Relaxed point defects in TaOsIr2 (P4/mmm)

Each is one defect in a periodic cell, named by the atoms that it adds and removes. Nearby atoms may have rearranged, and its site needn't be the most stable one. Unless it was free, the lattice is the bulk crystal's, which may come from another functional.

One Ta vacancy (Ir24Os12Ta11), relaxed in r2SCAN:
47
Lattice="7.7941 3.897 3.9029 3.897 -7.7941 3.9029 7.7941 -3.897 -3.9029" pbc="T T T"
Ir 5.855 -3.897 -1.959
Ir 9.734 -3.899 -1.96
Ir 3.897 -1.949 -1.951
Os 9.785 -9.782 0
Ta 7.796 -7.79 -0.003
Ta 11.695 -7.815 0.002
Os 5.846 -5.846 0
Os 9.752 -5.846 0
Ta 7.797 -3.892 -0.024
Ta 11.695 -3.866 -0.025
Os 5.848 -1.94 0.004
Os 9.742 -1.94 0.005
Os 13.671 -1.915 0.006
Ta 7.794 0 0
Ta 11.714 0.002 0.003
Ir 11.691 -9.754 1.938
Ir 11.69 -5.84 1.938
Ir 15.584 -5.845 1.944
Ir 13.633 -3.898 1.949
Ir 11.687 -1.953 1.95
Ir 15.586 -1.933 1.937
Ir 5.845 -0.003 1.945
Ir 9.745 -0.005 1.946
Ir 9.74 -7.789 1.957
Ir 13.64 -7.791 1.958
Ir 3.899 -5.861 1.966
Ir 7.798 -5.841 1.953
Ir 1.949 -3.897 1.951
Ir 5.852 -3.896 1.954
Ir 9.743 -3.897 1.951
Ir 7.795 -1.954 1.965
Ir 3.901 -1.95 1.959
Ir 3.897 1.949 1.951
Ir 7.794 1.96 1.964
Ta 7.771 -7.796 3.9
Os 5.814 -5.879 3.896
Os 9.743 -5.854 3.898
Os 13.638 -5.854 3.899
Ta 7.79 -3.929 3.928
Ta 11.688 -3.902 3.927
Os 5.846 -1.949 3.903
Os 9.733 -1.949 3.903
Ta 7.791 0.021 3.901
Ta 11.689 -0.004 3.906
Os 9.701 1.988 3.903
Ir 9.751 -3.895 5.863
Ir 13.63 -3.897 5.862

One Os vacancy (Ir24Os11Ta12), relaxed in r2SCAN:
47
Lattice="7.7941 3.897 3.9029 3.897 -7.7941 3.9029 7.7941 -3.897 -3.9029" pbc="T T T"
Ir 9.741 -3.899 -1.918
Ir 7.792 -1.949 -1.918
Ir 11.694 -1.95 -1.916
Os 9.782 -9.741 0.001
Ta 11.716 -7.818 -0.001
Os 9.753 -5.856 -0.002
Os 5.843 -5.849 0.026
Ta 7.794 -3.897 0
Ta 11.698 -3.907 0.011
Os 1.947 -1.91 -0.002
Os 5.835 -1.938 0.002
Os 9.746 -1.945 -0.026
Os 13.65 -1.931 -0.008
Ta 7.782 0.007 0.013
Ta 11.701 0.01 0.01
Ir 7.796 -5.845 1.918
Ir 5.847 -3.895 1.918
Ir 13.639 -3.897 1.941
Ir 15.582 -1.947 1.945
Ir 13.642 -0.004 1.95
Ir 9.743 -7.794 1.951
Ir 13.638 -7.787 1.993
Ir 11.687 -5.846 1.959
Ir 15.592 -5.845 1.955
Ir 9.74 -3.893 1.953
Ir 3.897 -1.949 1.951
Ir 7.8 -1.95 1.958
Ir 11.691 -1.949 1.951
Ir 5.844 -0.004 1.961
Ir 9.743 0 1.962
Ta 3.924 -7.766 3.9
Ta 7.769 -7.77 3.904
Os 9.703 -5.847 3.902
Os 13.64 -5.846 3.903
Ta 7.767 -3.926 3.906
Ta 11.681 -3.907 3.893
Ta 15.601 -3.904 3.89
Os 5.847 -1.987 3.905
Os 9.732 -1.966 3.911
Ta 7.794 0 3.903
Ta 11.684 0.01 3.892
Ir 15.593 -5.846 5.847
Ir 13.641 -3.905 5.813
Ir 11.688 -1.947 5.819
Ir 9.745 0.004 5.844
Ir 11.687 -5.846 5.85
Ir 9.743 -3.897 5.854

One Ir vacancy (Ir23Os12Ta12), relaxed in r2SCAN:
47
Lattice="7.7941 3.897 3.9029 3.897 -7.7941 3.9029 7.7941 -3.897 -3.9029" pbc="T T T"
Ta 7.794 -3.865 -3.864
Ir 9.741 -7.793 -1.95
Ir 7.792 -5.832 -1.953
Ir 9.755 -3.89 -1.951
Ir 11.684 -1.95 -1.953
Ir 3.904 -1.947 -1.95
Os 9.742 -9.742 0.032
Ta 11.694 -7.816 0.034
Os 9.743 -5.846 0
Ta 7.792 -3.875 -0.034
Ta 11.704 -3.905 0.001
Os 5.841 -1.948 -0.028
Os 9.743 -1.949 -0.032
Os 13.649 -1.948 -0.005
Ta 3.897 0 0
Ta 11.691 0 0
Ir 3.907 -1.961 1.949
Ir 7.797 -1.949 1.942
Ir 11.682 -1.948 1.934
Ir 5.851 -0.002 1.95
Ir 9.737 0.001 1.947
Ir 13.624 0.008 1.949
Ir 9.73 -7.801 1.951
Ir 13.655 -7.803 1.954
Ir 11.694 -5.859 1.953
Ir 3.894 -5.845 1.961
Ir 7.784 -5.833 1.953
Ir 15.597 -5.846 1.969
Ir 5.846 -3.897 1.951
Ir 9.744 -3.898 1.95
Ir 13.64 -3.897 1.951
Ir 7.794 1.949 1.951
Ta 11.691 -7.826 3.864
Os 5.85 -5.846 3.931
Os 9.751 -5.847 3.904
Os 13.63 -5.846 3.907
Ta 7.808 -3.89 3.899
Ta 11.688 -3.89 3.901
Ta 15.575 -3.889 3.902
Os 5.852 -1.952 3.902
Os 9.743 -1.949 3.903
Os 13.633 -1.945 3.904
Ta 7.797 -0.007 3.904
Ta 11.678 -0.007 3.907
Os 9.734 1.95 3.902
Ir 9.748 -3.898 5.859
Ir 13.634 -3.895 5.856
